Relaxed structures from a DFT study of Mn at the Σ3 (111)[1-10] symmetric tilt grain boundary in bcc Mo

They can include metastable forms and reference structures, such as a clean host or a free molecule. Learned potentials proposed many of the starting structures, and made any amorphous part.

A bicrystal and its third vector (MnMo119, net moment 1.5 μB), relaxed in r2SCAN:
120
Lattice="8.9117 0 0.0096 4.4559 7.7178 0.0043 0.0301 -0.0018 27.7271" pbc="T T T"
Mo 3.342 1.93 0.011
Mo 7.797 1.93 0.01
Mo 5.57 5.788 0.008
Mo 10.025 5.788 0.009
Mo 1.163 0.819 1.212
Mo 5.618 0.819 1.212
Mo 3.388 4.679 1.214
Mo 7.849 4.679 1.214
Mo 5.617 3.38 1.901
Mo 10.073 3.378 1.905
Mo 7.844 7.238 1.904
Mo 12.301 7.238 1.903
Mo 3.392 2.108 2.856
Mo 7.847 2.107 2.855
Mo 5.62 5.965 2.855
Mo 10.076 5.967 2.856
Mo 1.161 0.811 3.785
Mo 5.617 0.812 3.783
Mo 3.389 4.67 3.784
Mo 7.843 4.67 3.784
Mo 5.62 3.394 4.682
Mo 10.076 3.396 4.682
Mo 7.848 7.253 4.682
Mo 12.303 7.253 4.682
Mo 3.391 2.106 5.578
Mo 7.849 2.106 5.578
Mo 5.62 5.966 5.58
Mo 10.076 5.965 5.579
Mo 1.164 0.818 6.5
Mo 5.619 0.816 6.504
Mo 3.391 4.677 6.503
Mo 7.848 4.677 6.503
Mo 5.62 3.389 7.398
Mo 10.076 3.389 7.41
Mo 7.848 7.249 7.408
Mo 12.303 7.249 7.407
Mo 3.386 2.101 8.332
Mo 7.854 2.101 8.332
Mo 5.62 5.969 8.333
Mo 10.076 5.962 8.336
Mo 1.164 0.815 9.241
Mo 5.62 0.824 9.226
Mo 3.397 4.677 9.227
Mo 7.843 4.677 9.228
Mo 5.619 3.382 10.089
Mo 10.075 3.384 10.129
Mo 7.847 7.235 10.126
Mo 12.303 7.235 10.125
Mo 10.076 5.966 11.037
Mo 3.408 2.118 11.062
Mo 7.831 2.119 11.063
Mo 5.62 5.929 11.077
Mo 1.162 0.809 12.023
Mo 5.619 0.834 12.024
Mo 3.431 4.655 12.057
Mo 7.805 4.654 12.058
Mn 5.618 3.359 12.516
Mo 10.076 3.405 12.665
Mo 7.857 7.251 12.667
Mo 12.295 7.251 12.664
Mo 3.383 1.927 13.864
Mo 7.82 1.929 13.866
Mo 5.603 5.747 13.886
Mo 10.058 5.785 13.87
Mo 5.59 3.076 14.885
Mo 10.039 3.017 15.061
Mo 7.789 6.872 15.061
Mo 12.292 6.874 15.06
Mo 5.586 0.495 15.699
Mo 1.13 0.476 15.77
Mo 3.368 4.323 15.751
Mo 7.806 4.323 15.757
Mo 7.792 1.749 16.673
Mo 3.379 1.751 16.671
Mo 5.584 5.589 16.698
Mo 10.041 5.606 16.692
Mo 5.586 3.037 17.584
Mo 10.043 3.041 17.628
Mo 7.819 6.904 17.623
Mo 12.266 6.904 17.622
Mo 1.128 0.463 18.507
Mo 5.583 0.461 18.507
Mo 3.357 4.311 18.509
Mo 7.811 4.312 18.509
Mo 3.359 1.748 19.406
Mo 7.809 1.748 19.406
Mo 5.584 5.602 19.406
Mo 10.04 5.607 19.411
Mo 5.584 3.036 20.323
Mo 10.039 3.034 20.335
Mo 7.809 6.893 20.332
Mo 12.269 6.893 20.331
Mo 1.127 0.461 21.24
Mo 5.584 0.463 21.237
Mo 3.356 4.322 21.239
Mo 7.811 4.322 21.24
Mo 3.357 1.747 22.161
Mo 7.809 1.747 22.162
Mo 5.583 5.604 22.163
Mo 10.039 5.606 22.162
Mo 5.582 3.032 23.062
Mo 10.038 3.032 23.063
Mo 7.811 6.892 23.062
Mo 12.265 6.892 23.062
Mo 1.129 0.473 23.953
Mo 5.585 0.472 23.953
Mo 3.356 4.33 23.953
Mo 7.813 4.33 23.953
Mo 3.354 1.746 24.886
Mo 7.811 1.746 24.886
Mo 5.582 5.606 24.884
Mo 10.038 5.604 24.886
Mo 5.587 3.044 25.831
Mo 10.043 3.045 25.835
Mo 7.815 6.903 25.834
Mo 12.271 6.903 25.833
Mo 1.127 0.461 26.523
Mo 5.583 0.46 26.522
Mo 3.357 4.32 26.523
Mo 7.808 4.32 26.524
